Relaxed structures from a DFT study of CH3C(CH3)NH adsorbed on Co/Si-terminated CoSi(100)

They can include metastable forms and reference structures, such as a clean host or a free molecule. Learned potentials proposed many of the starting structures, and made any amorphous part.

A slab (C3Co48H7NSi48), relaxed in rev-vdW-DF2 with the first 48 atoms held:
107
Lattice="12.4992 0 0 -3.1248 9.3744 0 0 0 25" pbc="T T F"
Co 0 2.219 6
Co 6.25 2.219 6
Co 3.125 5.344 6
Co 9.374 5.344 6
Co 0 8.469 6
Co 6.25 8.469 6
Si 0.983 0 6.055
Si 7.232 0 6.055
Si 4.107 3.125 6.055
Si 10.357 3.125 6.055
Si 0.983 6.25 6.055
Si 7.232 6.25 6.055
Si 4.687 0.58 6.874
Si 10.937 0.58 6.874
Co 2.468 1.562 6.929
Co 8.718 1.562 6.929
Si 1.562 3.704 6.874
Si 7.812 3.704 6.874
Co -0.657 4.687 6.929
Co 5.593 4.687 6.929
Si -1.562 6.829 6.874
Si 4.687 6.829 6.874
Co 2.468 7.812 6.929
Co 8.718 7.812 6.929
Co 4.687 2.468 8.21
Co 10.937 2.468 8.21
Co 1.562 5.593 8.21
Co 7.812 5.593 8.21
Co -1.562 8.718 8.21
Co 4.687 8.718 8.21
Si 0.58 1.562 8.264
Si 6.829 1.562 8.264
Si 3.704 4.687 8.264
Si 9.954 4.687 8.264
Si 0.58 7.812 8.264
Si 6.829 7.812 8.264
Co 5.344 0 9.139
Co 11.594 0 9.139
Si 3.125 0.983 9.084
Si 9.374 0.983 9.084
Co 2.219 3.125 9.139
Co 8.469 3.125 9.139
Si 0 4.107 9.084
Si 6.25 4.107 9.084
Co -0.906 6.25 9.139
Co 5.344 6.25 9.139
Si 3.125 7.232 9.084
Si 9.374 7.232 9.084
Co 0.015 2.214 10.419
Co 6.255 2.215 10.419
Co 3.137 5.345 10.428
Co 9.386 5.335 10.426
Co 0.011 8.463 10.424
Co 6.267 8.482 10.436
Si 7.241 -0.001 10.494
Si 4.104 3.129 10.488
Si 10.353 3.12 10.497
Si 7.235 6.248 10.493
Si 0.983 6.251 10.494
Si -2.14 9.37 10.494
Si 4.681 0.569 11.297
Si 10.967 0.56 11.295
Co 2.484 1.535 11.312
Si 1.568 3.694 11.301
Si 7.827 3.701 11.312
Co -0.642 4.653 11.309
Co 5.605 4.673 11.301
Si -1.555 6.811 11.303
Si 4.692 6.828 11.309
Co 2.489 7.792 11.31
Co 8.739 7.772 11.316
Co 8.732 1.556 11.38
Co 4.719 2.504 12.607
Co 10.973 2.455 12.597
Co 1.609 5.618 12.609
Co 7.853 5.596 12.616
Co -1.511 8.73 12.608
Co 4.751 8.745 12.623
Si 6.813 1.553 12.72
Si 0.611 1.547 12.848
Si 3.729 4.683 12.842
Si 9.971 4.64 12.859
Si 0.616 7.797 12.854
Si 6.872 7.783 12.865
Co 2.212 3.075 13.405
Co -0.913 6.184 13.4
Co 5.329 6.209 13.425
Co 2.214 9.338 13.403
Co 8.496 9.305 13.399
Si 3.223 0.947 13.476
Co 8.427 3.063 13.548
Si 0.098 4.067 13.455
Si 6.306 4.093 13.453
Si 3.219 7.217 13.476
Si 9.483 7.172 13.472
Si 9.531 0.88 13.55
N 8.625 1.674 14.983
H 7.718 1.239 15.202
H 10.976 2.788 15.467
C 8.811 2.938 15.565
H 10.369 4.374 16.008
C 10.194 3.288 16.052
H 6.718 3.046 16.164
C 7.709 3.389 16.496
H 7.688 4.487 16.552
H 10.294 2.975 17.108
H 7.889 3.006 17.518

A slab (C3Co48H7NSi48), relaxed in rev-vdW-DF2 with the first 48 atoms held:
107
Lattice="12.4992 0 0 -3.1248 9.3744 0 0 0 25" pbc="T T F"
Co 0 2.219 6
Co 6.25 2.219 6
Co 3.125 5.344 6
Co 9.374 5.344 6
Co 0 8.469 6
Co 6.25 8.469 6
Si 0.983 0 6.055
Si 7.232 0 6.055
Si 4.107 3.125 6.055
Si 10.357 3.125 6.055
Si 0.983 6.25 6.055
Si 7.232 6.25 6.055
Si 4.687 0.58 6.874
Si 10.937 0.58 6.874
Co 2.468 1.562 6.929
Co 8.718 1.562 6.929
Si 1.562 3.704 6.874
Si 7.812 3.704 6.874
Co -0.657 4.687 6.929
Co 5.593 4.687 6.929
Si -1.562 6.829 6.874
Si 4.687 6.829 6.874
Co 2.468 7.812 6.929
Co 8.718 7.812 6.929
Co 4.687 2.468 8.21
Co 10.937 2.468 8.21
Co 1.562 5.593 8.21
Co 7.812 5.593 8.21
Co -1.562 8.718 8.21
Co 4.687 8.718 8.21
Si 0.58 1.562 8.264
Si 6.829 1.562 8.264
Si 3.704 4.687 8.264
Si 9.954 4.687 8.264
Si 0.58 7.812 8.264
Si 6.829 7.812 8.264
Co 5.344 0 9.139
Co 11.594 0 9.139
Si 3.125 0.983 9.084
Si 9.374 0.983 9.084
Co 2.219 3.125 9.139
Co 8.469 3.125 9.139
Si 0 4.107 9.084
Si 6.25 4.107 9.084
Co -0.906 6.25 9.139
Co 5.344 6.25 9.139
Si 3.125 7.232 9.084
Si 9.374 7.232 9.084
Co 0.011 2.216 10.427
Co 6.26 2.212 10.424
Co 9.386 5.339 10.427
Co 3.137 5.356 10.43
Co 0.012 8.464 10.424
Co 6.267 8.463 10.422
Si 4.107 3.126 10.484
Si 10.358 3.123 10.494
Si 7.235 6.246 10.495
Si 0.985 6.254 10.499
Si -2.142 9.37 10.492
Si 4.112 9.371 10.483
Si 4.699 0.566 11.322
Si 10.945 0.568 11.306
Co 2.478 1.54 11.3
Co 8.741 1.533 11.303
Si 1.566 3.697 11.306
Si 7.818 3.691 11.304
Co -0.64 4.66 11.316
Co 5.608 4.658 11.308
Si -1.556 6.818 11.304
Si 4.705 6.818 11.301
Co 8.74 7.784 11.315
Co 2.477 7.816 11.35
Co 4.721 2.482 12.596
Co 10.978 2.486 12.614
Co 1.606 5.61 12.617
Co 7.856 5.606 12.612
Co -1.507 8.741 12.616
Co 4.744 8.734 12.594
Si 6.844 1.524 12.773
Si 0.604 1.55 12.84
Si 3.74 4.663 12.846
Si 9.975 4.658 12.846
Si 0.61 7.787 12.836
Si 6.865 7.793 12.845
Si 3.193 0.963 13.445
Co 2.211 3.075 13.417
Co 8.439 3.056 13.414
Co -0.916 6.196 13.408
Co 5.347 6.194 13.406
Co 8.465 9.321 13.411
Si 9.466 0.941 13.477
Si 0.094 4.07 13.484
Si 6.338 4.059 13.476
Si 3.243 7.17 13.469
Si 9.474 7.195 13.481
Co 2.232 9.27 13.558
N 5.612 0.269 15.431
H 6.367 0.954 15.575
H 0.968 7.513 15.812
H -0.144 8.83 16.197
C 0.782 8.326 16.531
C 1.914 9.299 16.538
H 0.601 7.909 17.529
H 6.273 1.242 17.732
C 5.46 0.512 17.849
H 4.603 1.01 18.331
H 2.665 9.091 18.537

A slab (C3Co48H7NSi48), relaxed in rev-vdW-DF2 with the first 48 atoms held:
107
Lattice="12.4992 0 0 -3.1248 9.3744 0 0 0 25" pbc="T T F"
Co 0 2.219 6
Co 6.25 2.219 6
Co 3.125 5.344 6
Co 9.374 5.344 6
Co 0 8.469 6
Co 6.25 8.469 6
Si 0.983 0 6.055
Si 7.232 0 6.055
Si 4.107 3.125 6.055
Si 10.357 3.125 6.055
Si 0.983 6.25 6.055
Si 7.232 6.25 6.055
Si 4.687 0.58 6.874
Si 10.937 0.58 6.874
Co 2.468 1.562 6.929
Co 8.718 1.562 6.929
Si 1.562 3.704 6.874
Si 7.812 3.704 6.874
Co -0.657 4.687 6.929
Co 5.593 4.687 6.929
Si -1.562 6.829 6.874
Si 4.687 6.829 6.874
Co 2.468 7.812 6.929
Co 8.718 7.812 6.929
Co 4.687 2.468 8.21
Co 10.937 2.468 8.21
Co 1.562 5.593 8.21
Co 7.812 5.593 8.21
Co -1.562 8.718 8.21
Co 4.687 8.718 8.21
Si 0.58 1.562 8.264
Si 6.829 1.562 8.264
Si 3.704 4.687 8.264
Si 9.954 4.687 8.264
Si 0.58 7.812 8.264
Si 6.829 7.812 8.264
Co 5.344 0 9.139
Co 11.594 0 9.139
Si 3.125 0.983 9.084
Si 9.374 0.983 9.084
Co 2.219 3.125 9.139
Co 8.469 3.125 9.139
Si 0 4.107 9.084
Si 6.25 4.107 9.084
Co -0.906 6.25 9.139
Co 5.344 6.25 9.139
Si 3.125 7.232 9.084
Si 9.374 7.232 9.084
Co 0.01 2.21 10.425
Co 6.26 2.216 10.428
Co 3.135 5.342 10.424
Co 9.39 5.355 10.425
Co 0.011 8.466 10.43
Co 6.259 8.464 10.414
Si 0.984 0.005 10.49
Si 7.232 0.001 10.502
Si 4.106 3.124 10.496
Si 10.356 3.119 10.484
Si 7.238 6.243 10.484
Si 0.986 6.253 10.495
Si 4.69 0.571 11.307
Si 10.94 0.56 11.335
Co 2.48 1.536 11.313
Co 8.724 1.541 11.31
Si 1.567 3.694 11.296
Si 7.814 3.695 11.3
Co -0.645 4.655 11.299
Co 5.607 4.665 11.308
Si -1.545 6.819 11.303
Si 4.685 6.826 11.299
Co 2.498 7.791 11.315
Co 8.735 7.809 11.341
Co 4.729 2.49 12.613
Co 10.952 2.456 12.592
Co 1.614 5.615 12.609
Co 7.866 5.6 12.604
Co -1.531 8.734 12.614
Co 4.771 8.77 12.637
Si 6.854 7.756 12.716
Si 0.611 7.799 12.843
Si 0.587 1.514 12.857
Si 6.853 1.562 12.868
Si 3.738 4.673 12.857
Si 10 4.659 12.855
Co 2.198 3.074 13.396
Co 8.454 3.101 13.419
Si 0.094 4.054 13.438
Co -0.892 6.186 13.398
Co 5.339 6.212 13.403
Co 2.21 9.325 13.412
Si 3.21 0.952 13.478
Si 6.333 4.081 13.474
Si 9.502 7.146 13.483
Si 3.237 7.211 13.474
Si 9.398 1.012 13.568
Co 8.507 9.224 13.585
N 10.246 0.112 14.981
H 6.676 8.595 15.241
H 11.288 2.505 15.423
C 11.497 0.348 15.572
C 11.8 1.75 16.032
H 0.382 1.954 16.006
H 8.517 7.652 16.242
C 8.847 8.659 16.538
H -2.554 8.656 16.586
H 11.462 1.862 17.08
H 8.47 8.872 17.555

A slab (C3Co48H7NSi48), relaxed in rev-vdW-DF2 with the first 48 atoms held:
107
Lattice="12.4992 0 0 -3.1248 9.3744 0 0 0 25" pbc="T T F"
Co 0 2.219 6
Co 6.25 2.219 6
Co 3.125 5.344 6
Co 9.374 5.344 6
Co 0 8.469 6
Co 6.25 8.469 6
Si 0.983 0 6.055
Si 7.232 0 6.055
Si 4.107 3.125 6.055
Si 10.357 3.125 6.055
Si 0.983 6.25 6.055
Si 7.232 6.25 6.055
Si 4.687 0.58 6.874
Si 10.937 0.58 6.874
Co 2.468 1.562 6.929
Co 8.718 1.562 6.929
Si 1.562 3.704 6.874
Si 7.812 3.704 6.874
Co -0.657 4.687 6.929
Co 5.593 4.687 6.929
Si -1.562 6.829 6.874
Si 4.687 6.829 6.874
Co 2.468 7.812 6.929
Co 8.718 7.812 6.929
Co 4.687 2.468 8.21
Co 10.937 2.468 8.21
Co 1.562 5.593 8.21
Co 7.812 5.593 8.21
Co -1.562 8.718 8.21
Co 4.687 8.718 8.21
Si 0.58 1.562 8.264
Si 6.829 1.562 8.264
Si 3.704 4.687 8.264
Si 9.954 4.687 8.264
Si 0.58 7.812 8.264
Si 6.829 7.812 8.264
Co 5.344 0 9.139
Co 11.594 0 9.139
Si 3.125 0.983 9.084
Si 9.374 0.983 9.084
Co 2.219 3.125 9.139
Co 8.469 3.125 9.139
Si 0 4.107 9.084
Si 6.25 4.107 9.084
Co -0.906 6.25 9.139
Co 5.344 6.25 9.139
Si 3.125 7.232 9.084
Si 9.374 7.232 9.084
Co 0.012 2.215 10.427
Co 6.262 2.231 10.43
Co 3.137 5.34 10.424
Co 9.392 5.338 10.422
Co 0.011 8.466 10.427
Co 6.26 8.462 10.424
Si 7.232 0.001 10.484
Si 4.109 3.129 10.499
Si 10.36 3.122 10.495
Si 0.983 6.245 10.492
Si 7.237 6.246 10.483
Si -2.141 9.372 10.494
Si 4.69 0.573 11.306
Si 10.943 0.566 11.303
Co 2.484 1.536 11.316
Co 8.733 1.533 11.308
Si 1.569 3.693 11.304
Si 7.83 3.693 11.301
Co -0.634 4.659 11.315
Si -1.555 6.817 11.306
Si 4.699 6.816 11.322
Co 2.478 7.79 11.3
Co 8.741 7.782 11.303
Co 5.602 4.691 11.35
Co 4.731 2.485 12.617
Co 10.98 2.481 12.612
Co 1.618 5.616 12.616
Co 7.869 5.609 12.594
Co -1.521 8.736 12.614
Co 4.721 8.732 12.595
Si 0.6 1.533 12.846
Si 6.865 1.538 12.846
Si 3.735 4.662 12.837
Si 9.99 4.668 12.845
Si 0.604 7.8 12.84
Si 6.844 7.774 12.774
Co 2.209 3.071 13.408
Co 8.472 3.069 13.406
Co -0.909 6.196 13.411
Si 3.194 7.212 13.445
Co 2.212 9.325 13.417
Co 8.439 9.306 13.414
Si 3.218 0.945 13.484
Si 9.462 0.934 13.476
Si 6.367 4.045 13.469
Si 0.1 4.071 13.481
Si 9.466 7.19 13.477
Co 5.356 6.146 13.558
N 5.623 6.511 15.431
H 6.398 7.173 15.575
H 4.08 4.387 15.847
H 2.989 5.741 16.145
C 3.89 5.231 16.53
C 5.047 6.175 16.538
H 3.668 4.853 17.535
H 6.328 7.443 17.735
C 5.495 6.737 17.852
H 4.656 7.255 18.346
H 5.805 5.925 18.529

A slab (C3Co48H7NSi48), relaxed in rev-vdW-DF2 with the first 48 atoms held:
107
Lattice="12.4992 0 0 -3.1248 9.3744 0 0 0 25" pbc="T T F"
Co 0 2.219 6
Co 6.25 2.219 6
Co 3.125 5.344 6
Co 9.374 5.344 6
Co 0 8.469 6
Co 6.25 8.469 6
Si 0.983 0 6.055
Si 7.232 0 6.055
Si 4.107 3.125 6.055
Si 10.357 3.125 6.055
Si 0.983 6.25 6.055
Si 7.232 6.25 6.055
Si 4.687 0.58 6.874
Si 10.937 0.58 6.874
Co 2.468 1.562 6.929
Co 8.718 1.562 6.929
Si 1.562 3.704 6.874
Si 7.812 3.704 6.874
Co -0.657 4.687 6.929
Co 5.593 4.687 6.929
Si -1.562 6.829 6.874
Si 4.687 6.829 6.874
Co 2.468 7.812 6.929
Co 8.718 7.812 6.929
Co 4.687 2.468 8.21
Co 10.937 2.468 8.21
Co 1.562 5.593 8.21
Co 7.812 5.593 8.21
Co -1.562 8.718 8.21
Co 4.687 8.718 8.21
Si 0.58 1.562 8.264
Si 6.829 1.562 8.264
Si 3.704 4.687 8.264
Si 9.954 4.687 8.264
Si 0.58 7.812 8.264
Si 6.829 7.812 8.264
Co 5.344 0 9.139
Co 11.594 0 9.139
Si 3.125 0.983 9.084
Si 9.374 0.983 9.084
Co 2.219 3.125 9.139
Co 8.469 3.125 9.139
Si 0 4.107 9.084
Si 6.25 4.107 9.084
Co -0.906 6.25 9.139
Co 5.344 6.25 9.139
Si 3.125 7.232 9.084
Si 9.374 7.232 9.084
Co 0.014 2.221 10.434
Co 6.262 2.216 10.427
Co 3.139 5.339 10.418
Co 9.384 5.339 10.422
Co 0.01 8.459 10.427
Co 6.261 8.472 10.428
Si 7.233 0.003 10.495
Si 4.108 3.123 10.494
Si 10.366 3.123 10.497
Si 0.981 6.247 10.488
Si 7.229 6.253 10.488
Si -2.141 9.368 10.488
Si 4.694 0.566 11.303
Si 10.944 0.581 11.312
Co 2.488 1.523 11.309
Co 8.742 1.543 11.316
Si 1.581 3.688 11.291
Si 7.812 3.696 11.3
Co 5.61 4.662 11.313
Si -1.553 6.814 11.316
Si 4.689 6.82 11.302
Co 2.481 7.783 11.311
Co 8.726 7.797 11.296
Co -0.637 4.673 11.356
Co 4.734 2.483 12.608
Co 10.992 2.504 12.638
Co 1.591 5.596 12.589
Co 7.854 5.63 12.609
Co -1.528 8.72 12.612
Co 4.726 8.741 12.612
Si 6.859 1.544 12.849
Si 3.727 4.677 12.85
Si 9.963 4.676 12.752
Si 0.59 7.784 12.817
Si 6.85 7.81 12.842
Si 0.622 1.524 12.855
Co 2.231 3.064 13.382
Co 8.458 3.086 13.408
Co 5.335 6.2 13.403
Si 9.424 7.213 13.447
Co 2.201 9.313 13.41
Co 8.455 9.33 13.43
Si 3.22 0.936 13.472
Si 9.466 0.959 13.483
Si 0.116 3.972 13.538
Si 6.347 4.076 13.477
Si 3.213 7.186 13.47
Co -0.956 6.191 13.563
N -0.182 5.082 15.04
H 0.731 5.485 15.285
H 9.861 4.128 15.448
C -1.261 5.816 15.552
C 10.045 5.033 16.047
H 9.129 5.642 16.041
H -0.024 7.545 16.026
C -0.883 6.989 16.43
H -1.728 7.687 16.511
H 10.237 4.716 17.088
H -0.635 6.642 17.451
